Relaxed surfaces of NaInSi2O6 (C2/c)

Miller indices refer to the conventional cell with roughly a = 9.9 Å, b = 9.2 Å, c = 5.4 Å, beta = 107.2°. A slab's termination, or an adsorbate's site, needn't be the most stable one. Unless it was free, the lattice is the bulk crystal's, which may come from another functional.

A (110) slab with F added as an adsorbate (FIn4Na4O24Si8, net moment 1 μB), relaxed in r2SCAN with the first 30 atoms held:
41
Lattice="5.3816 0 0 1.4882 6.5814 0 0 0 27.4548" pbc="T T F"
O 0.598 0.93 6.027
O 6.075 3.738 6.452
In 1.308 5.728 6.711
Si 0.695 2.205 7.023
O 4.879 6.442 7.333
O 2.04 2.089 7.984
O 4.725 2.107 8.025
Na 4.212 4.393 8.116
Si 3.372 1.158 8.291
O 2.237 5.566 8.538
O 3.272 0.782 9.847
Si 1.974 5.072 10.029
O 5.917 4.256 10.111
O 3.243 4.054 10.341
Na 1.32 1.877 10.394
Si 4.665 4.013 11.185
O 1.959 6.25 11.155
In 4.037 0.665 11.765
O 4.896 2.567 11.801
O 4.652 5.261 12.231
O 2.218 1.32 12.724
O 1.974 4.014 13.154
In 2.833 5.917 13.189
O 4.911 0.332 13.8
Si 2.205 2.569 13.77
O 3.627 2.527 14.614
Na 5.55 4.704 14.561
O 0.953 2.325 14.844
Si 4.896 1.51 14.926
O 3.598 5.799 15.108
O 4.627 0.949 16.389
Si 3.372 5.341 16.617
O 2.016 4.389 16.669
O 4.717 4.458 17.03
Na 2.727 2.058 17.125
O 3.19 6.515 17.724
Si 6.168 4.251 17.763
In 5.369 0.99 18.327
O 0.921 2.815 18.406
O 6.482 5.502 18.822
F 3.682 1.665 19.126

A (110) slab with F added as an adsorbate (FIn4Na4O24Si8, net moment 1 μB), relaxed in r2SCAN with the first 30 atoms held:
41
Lattice="5.3816 0 0 1.4882 6.5814 0 0 0 27.4548" pbc="T T F"
O 0.598 0.93 6.027
O 6.075 3.738 6.452
In 1.308 5.728 6.711
Si 0.695 2.205 7.023
O 4.879 6.442 7.333
O 2.04 2.089 7.984
O 4.725 2.107 8.025
Na 4.212 4.393 8.116
Si 3.372 1.158 8.291
O 2.237 5.566 8.538
O 3.272 0.782 9.847
Si 1.974 5.072 10.029
O 5.917 4.256 10.111
O 3.243 4.054 10.341
Na 1.32 1.877 10.394
Si 4.665 4.013 11.185
O 1.959 6.25 11.155
In 4.037 0.665 11.765
O 4.896 2.567 11.801
O 4.652 5.261 12.231
O 2.218 1.32 12.724
O 1.974 4.014 13.154
In 2.833 5.917 13.189
O 4.911 0.332 13.8
Si 2.205 2.569 13.77
O 3.627 2.527 14.614
Na 5.55 4.704 14.561
O 0.953 2.325 14.844
Si 4.896 1.51 14.926
O 3.598 5.799 15.108
O 4.548 1.009 16.394
O 1.889 4.736 16.593
Si 3.382 5.458 16.659
Na 2.494 2.377 16.949
O 4.437 4.304 17.165
O 1.935 0.151 17.642
In 5.397 0.632 18.195
O 5.908 2.605 18.58
Si 5.296 4.102 18.557
O 6.35 5.316 18.793
F 4.216 4.199 19.726

A (110) slab with F added as an adsorbate (FIn4Na4O24Si8, net moment 1 μB), relaxed in r2SCAN with the first 30 atoms held:
41
Lattice="5.3816 0 0 1.4882 6.5814 0 0 0 27.4548" pbc="T T F"
O 0.598 0.93 6.027
O 6.075 3.738 6.452
In 1.308 5.728 6.711
Si 0.695 2.205 7.023
O 4.879 6.442 7.333
O 2.04 2.089 7.984
O 4.725 2.107 8.025
Na 4.212 4.393 8.116
Si 3.372 1.158 8.291
O 2.237 5.566 8.538
O 3.272 0.782 9.847
Si 1.974 5.072 10.029
O 5.917 4.256 10.111
O 3.243 4.054 10.341
Na 1.32 1.877 10.394
Si 4.665 4.013 11.185
O 1.959 6.25 11.155
In 4.037 0.665 11.765
O 4.896 2.567 11.801
O 4.652 5.261 12.231
O 2.218 1.32 12.724
O 1.974 4.014 13.154
In 2.833 5.917 13.189
O 4.911 0.332 13.8
Si 2.205 2.569 13.77
O 3.627 2.527 14.614
Na 5.55 4.704 14.561
O 0.953 2.325 14.844
Si 4.896 1.51 14.926
O 3.598 5.799 15.108
O 4.58 0.989 16.392
Si 3.441 5.453 16.667
O 1.994 4.603 16.838
Na 2.74 2.283 16.915
O 4.78 4.524 17.035
O 1.908 0.202 17.606
Si 6.209 4.349 18.066
In 5.416 0.732 18.22
O 5.411 2.863 18.459
F 2.049 3.474 18.941
O 6.102 5.661 19.015
